Relaxed structures: amorphous SiO2/HfO2 with an oxide layer of 75% Ho and 25% Ga

Each slab has the added oxide between SiO2 below and HfO2 above. Learned potentials melted, quenched and relaxed it. DFT then relaxed only its middle, for up to 12 steps.

A slab (Ga2Hf24Ho6O108Si24), relaxed in r2SCAN:
164
Lattice="10.5 0 0 0 10.5 0 0 0 29" pbc="T T F"
O 8.869 8.301 5.266
O 10.175 5.834 5.387
O 0.759 0.532 5.524
O 6.502 7.397 5.513
O 6.655 10.052 5.516
O 0.396 3.266 5.569
O 6.299 2.237 5.653
O 8.28 4 5.668
O 0.887 8.255 5.828
Si 7.415 8.677 5.911
Si 10.03 7.358 5.954
Si 9.808 4.388 6.062
O 5.803 4.938 6.065
Si 6.811 3.659 6.259
Si 0.844 1.93 6.374
Si 6.358 0.833 6.497
Si 0.954 9.727 6.509
Si 6.037 6.415 6.709
O 2.39 1.992 6.937
O 4.859 0.7 7.213
O 2.43 9.941 7.177
O 7.738 0.859 7.396
O 4.779 7.23 7.351
O 9.678 7.114 7.517
O 10.159 9.803 7.531
Si 3.263 0.778 7.648
O 10.222 1.77 7.574
O 7.6 8.695 7.553
O 9.866 4.404 7.677
O 6.827 3.411 7.856
O 7.197 6.24 7.867
Si 9.21 0.554 8.043
Si 8.287 7.394 8.286
O 2.878 5.903 8.418
O 4.265 3.652 8.675
Si 3.914 7.117 8.694
O 1.541 3.657 8.903
Si 0.004 4.247 9.147
Si 5.861 3.464 9.16
Si 2.909 4.456 9.152
O 3.142 8.402 9.238
O 2.999 0.937 9.292
O 8.931 0.52 9.609
O 8.551 7.765 9.808
O 9.555 3.156 9.907
O 4.973 6.783 9.899
O 6.356 4.667 10.116
O 0.102 5.475 10.148
O 6.144 2.212 10.172
Si 9.523 1.699 10.557
Si 2.128 0.824 10.672
O 0.568 1.218 10.669
O 2.965 4.766 10.752
Si 3.258 8.677 10.834
Si 5.879 5.935 10.947
O 4.717 9.27 11.121
O 2.128 9.768 11.189
Si 8.145 7.892 11.364
O 7.108 6.679 11.615
O 8.376 1.783 11.722
Si 6.751 2.015 11.687
O 2.884 7.338 11.686
O 7.311 9.246 11.663
O 2.694 1.703 11.947
Si 3.334 5.78 11.964
O 4.913 5.624 12.218
Si 5.846 9.673 12.208
O 5.895 0.787 12.309
Ho 0.38 5.125 12.263
O 9.364 7.722 12.4
O 0.475 3.062 12.838
O 6.443 3.168 12.805
O 8.945 4.94 13.084
Si 1.542 1.904 13.158
O 2.442 5.3 13.175
O 0.699 0.556 13.535
O 5.407 9.044 13.606
Ho 0.343 8.813 13.916
Ga 8.883 6.545 14.095
Ho 4.488 2.76 14.247
Hf 7.922 3.698 14.233
O 0.375 6.517 14.184
O 2.342 2.267 14.528
O 8.293 1.675 14.697
O 7.316 5.637 14.802
O 4.099 4.706 15.121
O 8.883 8.096 15.052
Ho 2.326 6.18 15.237
O 5.18 0.954 15.272
O 2.24 8.438 15.274
Ho 10.462 1.548 15.545
O 6.329 3.347 15.532
Hf 5.11 9.279 15.547
O 0.048 9.896 15.714
O 4.963 7.303 15.947
O 9.302 3.65 16.046
Hf 6.969 1.392 16.136
Hf 5.691 5.456 16.067
O 6.873 9.717 16.238
Hf 8.917 9.107 16.763
Hf 1.798 9.409 16.995
O 8.661 0.619 17.221
O 1.478 5.533 17.178
O 3.913 9.927 17.157
O 1.166 0.823 17.315
O 7.297 5.552 17.545
O 4.317 5.149 17.721
O 0.273 8.358 17.688
O 7.207 2.581 17.935
Hf 8.661 4.027 17.856
Ga 2.636 4.428 18.092
O 8.257 8.343 18.438
O 2.877 8.034 18.665
O 2.113 2.908 18.768
O 9.613 2.648 19.004
Ho 0.816 6.765 18.994
O 5.582 8.05 19.087
Hf 4.348 9.717 19.078
Hf 8.019 1.131 19.186
Hf 0.916 1.473 19.198
Hf 4.284 6.526 19.218
Hf 7.512 6.752 19.199
O 9.32 5.587 19.32
O 6.114 0.215 19.537
O 2.532 0.081 19.642
O 9.67 0.167 19.717
O 2.532 5.5 19.704
O 5.98 5.519 19.788
O 0.785 1.432 21.316
O 4.289 1.427 21.315
O 7.794 1.431 21.319
O 0.789 6.682 21.328
O 4.291 6.677 21.324
O 7.797 6.68 21.323
O 0.792 4.155 21.523
O 4.289 4.151 21.513
O 7.794 4.154 21.518
O 0.793 9.402 21.515
O 4.294 9.4 21.51
O 7.797 9.402 21.513
Hf 2.544 0.017 21.795
Hf 6.045 0.018 21.799
Hf 9.544 0.021 21.802
Hf 2.542 5.269 21.811
Hf 6.041 5.268 21.805
Hf 9.543 5.271 21.812
Hf 0.791 2.679 22.906
Hf 4.29 2.68 22.901
Hf 7.792 2.682 22.905
Hf 0.794 7.936 22.91
Hf 4.295 7.934 22.905
Hf 7.796 7.934 22.906
O 2.539 1.386 23.266
O 6.041 1.387 23.271
O 9.541 1.389 23.276
O 2.543 3.828 23.338
O 6.038 3.828 23.328
O 9.541 3.831 23.338
O 2.544 6.641 23.282
O 6.046 6.638 23.276
O 9.543 6.641 23.286
O 2.547 9.083 23.329
O 6.045 9.08 23.327
O 9.545 9.085 23.333

A slab (Ga2Hf24Ho6O108Si24), relaxed in r2SCAN:
164
Lattice="10.5 0 0 0 10.5 0 0 0 29" pbc="T T F"
O 4.819 0.511 5.365
O 2.461 5.691 5.528
O 5.513 8.206 5.517
O 1.726 8.403 5.632
O 7.354 10.024 5.633
O 10.147 10.12 5.605
O 2.208 0.648 5.693
O 3.628 3.132 5.719
O 5.112 5.533 5.705
O 7.657 6.452 5.67
O 10.402 6.494 5.899
Si 3.611 1.467 6.041
Si 5.764 9.775 5.96
Si 3.704 4.766 6.131
Si 6.106 6.777 6.109
Si 1.202 9.896 6.111
Si 1.471 6.856 6.166
Si 8.765 9.824 6.449
Si 8.962 6.721 6.641
O 8.879 8.307 7.045
O 8.666 0.412 7.639
O 3.866 1.414 7.642
O 5.441 9.821 7.567
O 6.324 6.992 7.714
O 1.096 9.805 7.716
O 8.414 3.063 7.787
O 3.632 4.993 7.752
O 1.766 6.825 7.775
O 8.94 5.704 7.92
Si 7.987 1.631 8.436
Si 5.03 0.634 8.459
O 6.371 1.542 8.509
Si 3.048 6.274 8.597
O 1.199 1.511 8.672
Si 8.961 4.293 8.717
O 4.09 7.516 8.795
Si 5.633 7.695 8.945
O 0.04 3.918 9.078
Si 0.974 10.46 9.17
Si 1.034 2.786 9.626
O 2.359 3.628 9.921
O 4.673 0.305 9.969
O 8.446 1.561 9.975
O 10.14 10.198 9.999
O 8.281 4.487 10.148
O 2.675 6.092 10.122
O 2.063 9.787 10.156
O 6.33 7.856 10.298
Si 8.973 0.353 10.947
O 0.69 2.081 11.039
Si 2.233 4.829 11.016
O 7.95 9.609 11.008
O 8.598 6.992 11.398
Si 4.396 0.433 11.602
Ga 9.151 5.259 11.553
Si 7.496 8.153 11.553
O 0.711 5.22 11.655
Si 2.169 9.296 11.718
O 3.188 1.561 11.82
O 3.756 9.454 11.957
O 1.517 7.933 12.121
O 3.234 4.528 12.189
Si 1.61 1.545 12.257
O 9.335 0.927 12.386
O 5.597 0.658 12.588
O 1.447 10.454 12.715
O 6.789 8.281 12.959
O 8.909 4.26 13.13
Ga 1.03 6.519 13.081
O 1.155 2.467 13.494
O 9.927 6.55 13.894
Ho 9.447 2.114 14.129
Ho 2.807 3.879 14.092
O 2.232 5.945 14.33
Ho 5.918 9.787 14.267
Si 9.213 5.217 14.462
O 8.093 0.177 14.712
O 3.727 9.123 14.791
O 3.251 1.846 14.935
O 7.737 5.655 15.046
Ho 2.196 10.486 15.207
O 4.76 3.882 15.319
O 10.066 4.253 15.449
Hf 9.489 9.598 15.442
O 0.105 0.839 15.568
Si 4.554 2.325 15.732
Ho 3.005 7.341 15.689
O 6.001 7.833 15.73
O 0.92 8.502 15.714
O 5.615 1.116 15.757
Si 7.348 6.959 15.918
O 8.614 7.928 16.012
O 4.241 2.501 17.354
O 1.693 6.323 17.376
O 6.997 6.35 17.443
O 4.295 6.477 17.353
O 1.899 10.294 17.398
O 9.538 2.723 17.512
O 1.581 2.817 17.487
O 9.716 9.782 17.473
O 6.803 2.673 17.639
Ho 5.548 4.506 17.586
O 9.666 6.161 17.57
O 4.413 9.722 17.567
O 6.924 9.761 17.648
Hf 0.179 4.4 17.713
Hf 0.242 7.843 17.705
Hf 0.3 1.114 17.819
Hf 5.651 0.918 17.922
Hf 5.548 8.097 17.934
Hf 2.903 2.768 19.04
Hf 2.939 6.255 19.021
Hf 8.165 2.742 19.082
O 4.008 4.498 19.087
Hf 8.249 6.186 19.135
Hf 8.269 9.749 19.126
Hf 2.97 9.842 19.06
O 9.319 7.991 19.235
O 9.348 0.983 19.294
O 4.106 1.051 19.341
O 9.35 4.448 19.303
O 1.498 8.103 19.328
O 1.496 4.566 19.434
O 4.038 8.006 19.353
O 1.521 1.084 19.528
O 6.821 4.606 19.486
O 6.794 7.965 19.544
O 6.843 0.984 19.585
O 2.672 2.78 21.173
O 7.925 2.781 21.191
O 2.668 6.279 21.172
O 7.92 6.284 21.19
O 2.674 9.793 21.174
O 7.929 9.79 21.191
O 0.142 2.781 21.377
O 5.399 2.783 21.383
O 0.14 6.28 21.373
O 5.394 6.285 21.377
O 0.145 9.782 21.378
O 5.4 9.786 21.382
Hf 1.26 1.033 21.659
Hf 6.514 1.034 21.676
Hf 1.256 4.531 21.656
Hf 6.51 4.533 21.673
Hf 1.255 8.031 21.655
Hf 6.509 8.034 21.674
Hf 3.919 2.782 22.763
Hf 9.177 2.778 22.773
Hf 3.918 6.282 22.761
Hf 9.174 6.279 22.772
Hf 3.922 9.786 22.762
Hf 9.179 9.781 22.774
O 2.629 1.037 23.134
O 2.625 4.534 23.13
O 7.879 4.532 23.147
O 2.626 8.035 23.124
O 7.879 8.033 23.147
O 5.069 1.033 23.195
O 7.883 1.033 23.152
O 10.326 1.03 23.194
O 5.065 4.535 23.191
O 10.322 4.529 23.191
O 5.064 8.033 23.192
O 10.322 8.027 23.189

A slab (Ga2Hf24Ho6O108Si24), relaxed in r2SCAN:
164
Lattice="10.5 0 0 0 10.5 0 0 0 29" pbc="T T F"
O 3.032 5.545 5.244
O 3.666 2.724 5.321
O 1.016 7.548 5.278
O 8.821 7.913 5.545
O 10.329 9.98 5.469
O 4.324 0.111 5.705
O 6.169 8.656 5.669
O 1.853 0.997 5.852
O 6.963 6.157 5.909
Si 2.386 6.914 5.926
O 3.54 8.05 5.906
Si 10.304 8.427 5.947
O 9.912 2.078 5.965
Si 3.625 4.202 6.01
Si 3.38 1.358 6.172
Si 7.364 7.682 6.212
Si 4.714 9.126 6.25
Si 0.332 0.782 6.287
O 7.902 3.769 6.397
O 5.187 4.408 6.378
O 10.488 4.592 6.689
Si 9.413 3.357 6.833
Si 6.7 4.818 6.755
O 2.556 3.998 7.234
O 1.871 6.428 7.41
Si 1.29 4.928 7.645
O 10.494 8.426 7.577
O 3.558 1.579 7.779
O 7.48 7.823 7.812
O 0.295 0.471 7.891
O 4.841 9.188 7.851
O 9.469 2.91 8.393
O 6.757 5.049 8.366
Si 10.331 9.633 8.667
O 8.71 9.806 8.928
O 4.723 3.605 8.993
Si 4.117 2.09 9.183
O 0.806 4.749 9.165
Si 7.807 8.461 9.255
Si 4.976 9.709 9.354
O 5.185 0.843 9.543
Si 6.245 4.01 9.52
Si 10.137 3.68 9.712
O 7.109 2.743 9.942
O 6.46 9.217 9.909
O 0.496 9.317 10.091
O 3.705 9.253 10.189
O 3.011 2.037 10.325
O 8.573 7.541 10.293
O 0.418 2.469 10.424
O 9.344 4.652 10.714
Ho 7.307 0.809 10.867
O 6.188 4.906 10.871
O 4.633 6.992 10.871
Ho 0.015 6.95 11.154
Si 1.713 2.054 11.286
Si 3.51 8.077 11.335
O 9.278 0.414 11.432
O 2.067 7.399 11.352
Si 0.125 10.116 11.54
Si 5.162 5.801 11.822
O 1.42 0.554 11.866
O 3.921 4.856 12.198
O 1.921 3.128 12.436
Ho 7.947 5.069 12.41
O 0.069 8.879 12.58
O 6.669 0.523 12.832
O 3.881 8.725 12.763
O 6.214 6.225 12.932
O 9.659 6.34 13.07
Si 2.977 4.066 13.253
O 7.929 3.271 13.662
O 3.978 3.066 14.033
O 2.103 5.12 14.064
Ho 2.114 9.081 14.157
O 3.322 0.422 14.317
Ga 7.262 1.52 14.318
Ga 0.435 5.686 14.43
Ho 9.171 8.492 14.395
Ho 5.248 9.525 14.4
O 8.603 0.339 14.927
Si 4.032 1.721 14.959
O 6.992 8.297 14.959
O 5.594 1.207 15.117
Si 8.377 3.969 15.148
O 9.947 4.319 15.104
O 0.704 7.395 15.063
O 7.512 5.332 15.308
O 0.328 9.806 15.297
O 3.648 8.422 15.476
Si 9.851 0.41 16.005
O 7.738 2.768 16.037
O 10.459 1.841 16.342
O 3.432 2.129 16.378
Hf 7.135 6.945 16.41
O 9.063 7.546 16.435
Hf 0.472 7.968 17.119
O 5.283 6.834 17.223
O 2.056 6.727 17.329
O 9.483 10.054 17.363
Hf 3.741 8.141 17.49
O 5.157 9.597 17.453
O 1.928 9.353 17.601
O 5.464 4.29 17.682
O 9.014 4.412 17.699
O 1.954 3.922 17.869
Hf 0.097 3.022 17.974
Hf 7.226 3.184 17.987
Hf 3.894 2.96 18.085
O 5.809 1.845 18.332
O 7.369 6.662 18.565
O 8.671 2.02 18.709
O 0.073 6.83 18.815
Hf 5.356 0.07 19.123
O 0.572 1.45 19.064
Hf 1.989 5.606 19.073
Hf 5.446 5.755 19.081
Hf 9.11 0.172 19.245
O 3.503 1.359 19.167
O 3.71 6.793 19.222
Hf 1.962 0.024 19.256
Hf 8.997 5.676 19.262
O 7.262 9.865 19.623
O 3.755 4.336 19.676
O 0.192 4.358 19.705
O 7.206 4.36 19.706
O 3.716 9.396 19.69
O 0.207 9.484 19.764
O 1.973 0.255 21.347
O 5.48 0.257 21.342
O 1.969 5.503 21.347
O 5.479 5.502 21.343
O 8.975 5.502 21.347
O 8.983 0.251 21.351
O 1.974 2.978 21.536
O 5.476 2.981 21.537
O 8.974 2.974 21.536
O 1.978 8.23 21.539
O 5.482 8.232 21.527
O 8.984 8.227 21.539
Hf 0.223 4.097 21.829
Hf 3.724 4.098 21.829
Hf 7.228 4.099 21.831
Hf 3.731 9.35 21.825
Hf 0.23 9.35 21.836
Hf 7.234 9.35 21.825
Hf 1.976 1.514 22.928
Hf 5.478 1.515 22.926
Hf 8.976 1.513 22.932
Hf 1.974 6.764 22.928
Hf 5.477 6.767 22.92
Hf 8.977 6.762 22.929
O 0.231 0.225 23.308
O 3.732 0.226 23.293
O 7.228 0.226 23.295
O 0.225 5.473 23.299
O 3.725 5.478 23.293
O 7.228 5.476 23.299
O 0.224 2.665 23.357
O 3.725 2.666 23.356
O 7.225 2.667 23.36
O 0.227 7.915 23.364
O 3.731 7.917 23.35
O 7.226 7.918 23.351

A slab (Ga2Hf24Ho6O108Si24), relaxed in r2SCAN:
164
Lattice="10.5 0 0 0 10.5 0 0 0 29" pbc="T T F"
O 9.397 2.346 5.193
O 0.727 4.237 5.226
O 8.346 4.826 5.2
Si 9.644 3.925 5.595
O 1.41 1.772 5.663
O 10.32 10.194 5.684
O 6.551 6.678 5.806
O 3.377 3.662 5.87
Si 10.37 1.303 5.979
Si 1.814 3.294 6.073
O 2.364 9.515 6.188
Si 7.235 5.285 6.316
O 4.699 8.564 6.412
O 6.019 4.172 6.462
Si 0.819 9.331 6.639
O 4.219 6.012 6.731
Si 5.361 7.169 6.798
Si 4.443 4.417 6.854
O 0.429 7.787 6.967
O 9.6 4.135 7.182
Si 3.451 9.07 7.316
O 9.992 1.498 7.56
O 1.483 3.366 7.671
O 7.773 5.666 7.826
O 0.869 9.965 8.139
O 2.749 7.837 8.154
Si 0.24 4.218 8.3
Si 1.226 7.245 8.315
O 5.928 7.349 8.326
O 4.053 10.207 8.319
O 4.112 3.984 8.379
O 0.948 5.666 8.412
Si 10.428 0.563 8.814
Si 7.014 6.459 9.045
O 6.595 9.932 9.347
O 9.156 10.128 9.289
O 10.155 3.782 9.732
Si 4.99 9.858 9.659
Si 4.792 4.323 9.839
O 7.948 7.599 9.777
O 0.898 7.738 9.823
O 6.035 5.41 9.869
Si 7.948 9.28 9.973
O 0.514 1.355 10.068
O 5.511 2.962 10.312
O 4.689 8.497 10.42
O 4.642 0.526 10.746
Si 0.02 2.681 10.859
O 3.521 4.586 10.875
Si 5.124 1.879 11.431
Si 1.1 7.921 11.398
O 8.057 9.531 11.578
O 9.173 2.318 11.714
O 1.289 3.176 11.708
O 0.609 9.428 11.756
Si 2.787 3.711 12.081
O 0.078 6.814 12.06
O 3.79 2.405 12.242
O 2.504 7.968 12.235
O 6.504 1.696 12.306
O 7.428 4.137 12.33
Ho 4.646 7.934 12.428
Si 7.828 2.61 12.595
Ga 9.508 9.779 12.591
O 5.397 5.887 12.712
O 7.96 6.602 12.802
Si 6.886 5.434 13.135
Si 9.492 6.858 13.256
O 10.47 0.526 13.524
O 2.559 4.509 13.473
Ho 2.083 10.104 13.473
O 4.417 9.871 13.62
O 9.495 8.367 13.906
O 8.175 2.384 14.199
O 9.895 5.784 14.405
O 4.692 3.029 14.72
O 6.739 5.074 14.706
Ho 4.248 5.28 14.678
O 4.29 7.47 14.683
O 6.824 9.153 14.659
Ga 9.785 1.585 14.822
Si 5.398 9.794 14.917
O 2.764 1.121 15.033
O 0.536 2.839 15.097
Hf 0.814 4.753 15.284
O 1.752 9.229 15.405
O 5.585 0.921 15.513
Si 4.115 1.787 15.511
O 2.31 6.031 15.738
Ho 6.687 3.237 15.788
Ho 8.51 8.714 15.887
O 9.341 0.261 16.067
Hf 3.075 7.914 16.136
O 4.725 9.41 16.373
O 4.819 4.441 16.69
Ho 1.742 0.409 16.994
O 10.397 4.715 17.073
O 3.933 1.788 17.233
O 9.878 7.521 17.394
O 7.172 1.845 17.608
O 7.363 4.468 17.594
O 7.226 7.047 17.605
O 7.375 9.772 17.607
O 0.123 1.911 17.735
O 4.033 6.928 17.693
Hf 5.63 0.363 17.816
Hf 5.63 5.702 17.981
Hf 8.956 5.731 17.977
O 2.811 9.281 17.96
Hf 9.101 0.487 18.167
O 0.33 9.936 18.273
O 2.192 4.144 18.862
Hf 3.685 2.922 19.208
Hf 7.289 3.111 19.237
Hf 0.456 3.181 19.163
Hf 3.707 8.116 19.25
Hf 0.063 8.234 19.196
Hf 7.188 8.36 19.236
O 5.393 9.424 19.194
O 5.407 4.16 19.326
O 9.154 4.22 19.351
O 5.467 1.597 19.561
O 8.851 9.451 19.592
O 2.062 1.716 19.674
O 8.822 1.724 19.726
O 5.539 6.933 19.749
O 8.938 6.891 19.71
O 1.863 7.288 19.698
O 0.196 2.881 21.342
O 3.702 2.877 21.34
O 7.202 2.878 21.34
O 0.195 8.132 21.354
O 3.701 8.128 21.352
O 7.203 8.13 21.353
O 3.704 0.35 21.537
O 0.203 0.352 21.54
O 7.205 0.35 21.54
O 0.204 5.605 21.547
O 3.704 5.603 21.543
O 7.206 5.604 21.545
Hf 1.954 1.466 21.823
Hf 5.455 1.465 21.823
Hf 8.953 1.468 21.826
Hf 1.954 6.718 21.837
Hf 5.456 6.717 21.837
Hf 8.954 6.721 21.84
Hf 0.204 4.129 22.929
Hf 3.704 4.128 22.926
Hf 7.205 4.128 22.928
Hf 0.203 9.385 22.936
Hf 3.704 9.384 22.932
Hf 7.204 9.383 22.935
O 1.953 2.835 23.294
O 5.454 2.834 23.295
O 8.952 2.835 23.3
O 1.951 8.089 23.307
O 5.453 8.088 23.309
O 8.951 8.089 23.315
O 1.955 0.031 23.354
O 5.453 0.03 23.355
O 8.954 0.032 23.357
O 1.957 5.276 23.36
O 5.454 5.274 23.359
O 8.956 5.276 23.361

A slab (Ga2Hf24Ho6O108Si24), relaxed in r2SCAN:
164
Lattice="10.5 0 0 0 10.5 0 0 0 29" pbc="T T F"
O 9.19 0.723 5.301
O 6.332 1.3 5.281
O 3.861 0.31 5.444
O 1.359 10.039 5.527
O 3.289 8.157 5.708
O 3.444 5.372 5.86
Si 7.74 1.018 6.055
Si 4.929 1.329 6.135
Si 2.856 9.693 6.09
Si 10.483 0.13 6.173
O 4.402 2.863 6.215
Si 3.821 6.833 6.487
O 5.456 6.79 6.504
Si 3.469 4.04 6.81
O 7.414 4.981 6.774
O 7.447 10.14 6.837
O 1.947 3.514 6.86
O 8.003 7.577 6.87
O 0.426 1.409 7.043
O 7.867 2.301 7.042
O 9.841 3.925 7.008
O 9.927 9.384 7.046
Si 6.879 6.454 7.199
Si 0.567 2.962 7.434
Si 8.284 3.799 7.47
Si 8.409 9.022 7.475
O 5.157 0.792 7.668
O 3.045 9.826 7.72
O 3.082 6.84 7.965
O 3.98 4.497 8.315
O 5.314 8.679 8.488
Si 4.472 10.071 8.494
O 6.716 6.516 8.818
O 0.556 2.949 9.052
O 8.104 3.951 9.061
Si 3.494 5.83 9.145
O 8.279 9.181 9.067
Si 5.788 7.582 9.62
O 5.698 2.45 9.937
O 4.371 0.083 10
O 2.21 5.408 9.98
O 4.529 6.663 10.107
O 2.838 2.117 10.235
Si 7.113 3.297 10.28
Si 1.223 2.445 10.447
Si 4.396 1.621 10.53
Si 8.144 8.961 10.636
O 6.596 8.377 10.806
O 0.174 1.346 11.053
O 8.136 2.359 11.123
O 9.149 7.822 11.104
O 6.471 4.472 11.216
O 8.463 10.312 11.447
Si 1.698 5.202 11.491
O 1.3 3.591 11.644
O 0.4 6.082 11.655
Si 9.179 1.26 11.787
O 4.577 1.453 12.122
Si 9.566 6.734 12.223
O 8.462 5.575 12.281
Si 6.901 5.301 12.553
O 2.877 5.364 12.553
O 6.025 6.596 12.96
Si 4.878 0.497 13.427
O 9.288 1.535 13.362
O 1.578 7.663 13.593
O 4.52 9.368 13.569
O 9.523 7.445 13.669
O 6.461 0.547 13.782
Ho 2.546 3.619 13.936
O 6.832 4.323 13.874
Ho 3.502 7.111 13.951
Ho 6.606 8.406 14.187
O 3.815 1.2 14.469
Si 0.326 8.131 14.471
O 0.188 9.718 14.451
Ho 7.622 2.326 14.602
O 0.877 4.822 14.577
O 3.831 4.999 14.91
Hf 5.652 4.973 15.485
O 5.694 7.007 15.583
Ho 10.412 0.829 15.689
O 1.411 2.691 15.682
O 9.371 3.249 15.672
O 8.243 8.58 15.688
Si 0.292 3.979 15.797
O 2.986 8.267 15.802
O 5.833 2.932 15.855
Hf 3.667 10.172 15.881
O 5.637 9.632 16.024
O 0.304 7.595 16.061
O 8.239 1.039 16.369
Ga 7.338 10.02 16.421
O 1.904 0.353 16.543
O 4.03 1.216 17.421
O 0.497 4.465 17.363
O 5.694 5.065 17.502
Hf 9.25 7.956 17.504
Hf 2.174 2.158 17.59
Hf 1.909 8.157 17.623
O 10.488 9.616 17.656
Hf 5.448 2.715 17.813
Ho 5.31 7.685 17.76
O 3.569 3.634 17.881
O 3.742 9.268 17.874
O 0.141 1.803 17.958
O 7.422 3.318 18.007
O 7.353 8.968 17.975
O 3.228 6.682 18.14
O 8.396 6.272 18.244
Ga 8.985 2.514 18.328
O 0.413 7.058 18.521
O 5.841 1.026 19.015
Hf 7.136 5.049 19.172
Hf 3.904 5.147 19.249
Hf 0.252 5.229 19.192
O 2.158 1.126 19.344
Hf 3.943 0.042 19.354
Hf 0.252 0.068 19.391
O 8.825 1.018 19.409
O 5.603 6.337 19.539
Hf 7.313 10.208 19.538
O 1.903 9.126 19.622
O 5.455 3.729 19.725
O 9.149 4.003 19.675
O 1.985 4.476 19.77
O 9.117 9.039 19.777
O 5.474 9.138 19.801
O 0.279 2.067 21.353
O 3.775 2.067 21.355
O 7.278 2.067 21.354
O 0.279 7.318 21.358
O 3.776 7.317 21.358
O 7.275 7.319 21.358
O 0.276 4.588 21.546
O 7.277 4.589 21.549
O 0.276 9.838 21.549
O 3.779 9.841 21.547
O 3.777 4.589 21.551
O 7.276 9.839 21.552
Hf 2.026 3.471 21.839
Hf 5.526 3.472 21.839
Hf 9.027 3.471 21.838
Hf 2.027 8.721 21.842
Hf 5.525 8.72 21.845
Hf 9.027 8.721 21.843
Hf 0.277 0.806 22.935
Hf 3.778 0.806 22.936
Hf 7.277 0.804 22.937
Hf 0.277 6.054 22.937
Hf 3.776 6.055 22.94
Hf 7.277 6.055 22.938
O 2.025 2.095 23.311
O 5.527 2.089 23.306
O 9.026 2.091 23.307
O 2.026 7.345 23.314
O 5.524 7.34 23.314
O 9.027 7.342 23.312
O 2.024 4.903 23.365
O 5.528 4.9 23.368
O 9.027 4.902 23.366
O 5.526 10.149 23.373
O 2.028 10.155 23.364
O 9.027 10.151 23.369

A slab (Ga2Hf24Ho6O108Si24), relaxed in r2SCAN:
164
Lattice="10.5 0 0 0 10.5 0 0 0 29" pbc="T T F"
O 3.067 4.83 5.3
O 5.625 4.54 5.42
O 4.667 7.1 5.368
O 2.52 8.545 5.495
O 5.421 1.825 5.68
O 1.335 2.779 5.709
Si 4.436 5.567 5.814
O 0.04 7.7 5.829
O 4.965 9.688 5.812
O 0.708 10.421 5.752
O 9.241 5.176 5.94
Si 4.02 8.399 6.104
O 3.071 0.876 6.201
O 7.597 3.036 6.179
Si 1.106 8.886 6.212
Si 1.522 1.25 6.315
Si 5.995 3.208 6.284
Si 2.011 4.146 6.342
Si 4.64 0.647 6.446
Si 10.241 6.297 6.607
O 1.077 5.396 6.795
Si 8.636 4.002 6.909
O 4.352 5.691 7.434
O 9.753 3.099 7.65
O 2.792 3.655 7.695
O 3.855 8.33 7.734
O 5.402 3.393 7.809
O 1.316 8.785 7.839
O 1.115 1.322 7.86
O 5.012 0.699 8.03
O 9.558 6.74 8.027
O 7.817 4.798 8.066
Si 4.153 4.334 8.293
Si 10.461 2.067 8.668
Si 2.661 8.774 8.756
Si 8.626 5.834 8.995
O 9.548 1.039 9.459
O 3.019 10.173 9.46
Si 4.471 0.415 9.576
O 0.832 3.039 9.639
O 7.651 6.908 9.732
O 2.545 7.471 9.736
O 3.843 4.872 9.774
O 5.092 7.138 10.008
O 4.318 1.867 10.287
O 9.162 4.938 10.261
Si 3.664 6.439 10.362
O 5.284 10.087 10.729
Si 6.46 6.947 10.842
Si 9.688 0.699 11.052
Si 1.081 3.11 11.22
O 10.282 9.686 11.25
O 8.178 0.841 11.571
O 0.103 1.899 11.733
Ho 7.303 3.63 11.704
O 0.806 4.64 11.675
Si 9.877 5.365 11.724
O 6.435 5.593 11.724
Si 4.018 2.292 11.841
O 2.532 2.872 11.834
O 9.925 6.972 11.802
O 3.421 6.278 11.908
O 6.52 8.185 11.905
Si 5.499 9.43 12.233
O 5.187 3.359 12.268
Si 10.37 8.456 12.357
O 8.985 4.5 12.758
O 1.427 8.291 12.759
O 4.113 8.89 12.953
O 4.147 1.251 13.076
Ga 8.192 10.394 13.205
O 6.364 10.31 13.32
Ho 4.594 5.579 13.517
O 9.355 8.901 13.547
O 7.337 2.683 13.641
Si 2.747 8.302 13.707
O 9.488 0.938 13.94
Hf 5.516 2.288 14.297
Hf 9.262 2.991 14.516
O 0.619 3.705 14.517
O 3.961 3.679 14.521
O 3.093 6.979 14.573
O 6.199 5.535 14.899
O 2.256 9.428 14.85
Hf 2.257 3.317 15.414
Ho 0.115 10.396 15.563
O 8.487 4.414 15.688
O 5.279 0.92 15.758
O 1.998 1.399 15.846
Hf 3.578 0.008 15.992
Si 6.928 4.672 16.015
O 9.341 1.796 16.126
O 6.152 3.207 16.18
O 10.471 8.542 16.797
Ho 2.035 7.391 17.112
O 3.882 9.015 17.164
O 2.567 3.774 17.285
O 6.992 5.455 17.47
Ho 8.903 7.06 17.558
O 7.293 0.397 17.666
O 0.356 0.544 17.744
O 0.383 5.984 17.653
O 3.879 6.237 17.712
O 6.876 8.079 17.663
O 3.667 1.029 17.823
Hf 5.765 1.786 17.858
Hf 9.017 1.609 18.054
Ga 5.352 7.225 18.212
Hf 1.776 1.998 18.32
O 10.418 3.03 18.419
O 7.517 2.819 18.58
O 5.144 3.446 18.895
O 2.138 8.557 18.944
Hf 3.586 4.744 19.155
O 8.855 8.37 19.248
Ho 0.207 9.473 19.247
Hf 7.167 9.525 19.209
Hf 3.679 9.813 19.23
Hf 6.999 4.569 19.305
Hf 0.365 4.796 19.251
O 8.887 5.507 19.549
O 5.268 8.588 19.526
O 5.527 0.638 19.61
O 8.925 0.483 19.743
O 2.073 3.398 19.682
O 5.452 5.875 19.727
O 2.023 0.605 19.774
O 1.992 5.931 19.77
O 0.202 4.675 21.384
O 3.7 4.673 21.386
O 7.199 4.675 21.384
O 0.201 9.925 21.382
O 3.7 9.924 21.383
O 7.201 9.925 21.381
O 0.202 1.952 21.577
O 3.702 1.952 21.578
O 7.201 1.951 21.576
O 0.202 7.202 21.578
O 3.701 7.2 21.581
O 7.202 7.201 21.576
Hf 1.951 0.839 21.867
Hf 5.451 0.838 21.866
Hf 8.952 0.839 21.866
Hf 1.95 6.088 21.869
Hf 5.451 6.087 21.869
Hf 8.952 6.088 21.868
Hf 0.202 3.423 22.967
Hf 3.702 3.423 22.968
Hf 7.201 3.423 22.967
Hf 0.202 8.675 22.967
Hf 3.702 8.674 22.968
Hf 7.202 8.674 22.965
O 1.948 4.718 23.344
O 5.451 4.719 23.343
O 8.951 4.717 23.34
O 1.949 9.969 23.341
O 5.452 9.969 23.34
O 8.95 9.968 23.338
O 1.952 2.276 23.392
O 5.451 2.278 23.391
O 8.951 2.276 23.39
O 1.951 7.527 23.393
O 5.453 7.529 23.391
O 8.951 7.527 23.392
